Relaxed point defects in Sc2InSe (P63/mmc)

Each is one defect in a periodic cell, named by the atoms that it adds and removes. Nearby atoms may have rearranged, and its site needn't be the most stable one. Unless it was free, the lattice is the bulk crystal's, which may come from another functional.

One In vacancy (In13Sc28Se14, net moment 1 μB), relaxed in r2SCAN:
55
Lattice="-7.3824 -6.3934 0 9.228 -3.1967 0 0 0 15.27" pbc="T T T"
Se -3.716 -6.369 0.011
Se 1.837 -3.23 0.011
Se 5.57 -3.187 0.011
Se 1.849 -9.575 0.066
Se 0.011 -6.404 0.066
Se 3.676 -6.398 0.066
Sc -1.841 -5.32 1.601
Sc 5.542 -5.335 1.601
Sc -0.009 -2.131 1.601
Sc 3.691 -2.131 1.569
Sc 0.005 -8.525 1.74
Sc -5.539 -5.323 1.74
Sc 1.843 -5.332 1.74
In -1.972 -7.43 3.817
In 7.351 -4.388 3.817
In -3.567 -4.227 3.817
In -0.093 -4.172 3.817
In 3.78 -4.167 3.817
In 1.883 -1.19 3.817
Sc 0.005 -8.525 5.895
Sc -5.539 -5.323 5.895
Sc 1.843 -5.332 5.895
Sc -1.841 -5.32 6.034
Sc 5.542 -5.335 6.034
Sc -0.009 -2.131 6.034
Sc 3.691 -2.131 6.066
Se 1.849 -9.575 7.569
Se -3.716 -6.369 7.624
Se 0.011 -6.404 7.569
Se 3.676 -6.398 7.569
Se 1.837 -3.23 7.624
Se 5.57 -3.187 7.624
Se -1.846 -3.197 7.673
Sc 1.846 -7.459 9.191
Sc -1.839 -7.446 9.228
Sc 3.699 -4.275 9.228
Sc 1.831 -1.066 9.228
Sc 0.007 -4.301 9.258
Sc -3.728 -4.249 9.258
Sc 7.412 -4.237 9.258
In 0.036 -8.456 11.452
In 1.887 -5.393 11.452
In -5.614 -5.331 11.452
In -1.876 -5.344 11.452
In 5.538 -5.293 11.452
In 0.029 -2.15 11.452
In 3.691 -2.131 11.452
Sc 0.007 -4.301 13.647
Sc -3.728 -4.249 13.647
Sc 7.412 -4.237 13.647
Sc 1.846 -7.459 13.714
Sc -1.839 -7.446 13.677
Sc 3.699 -4.275 13.677
Sc 1.831 -1.066 13.677
Se -1.846 -3.197 15.232
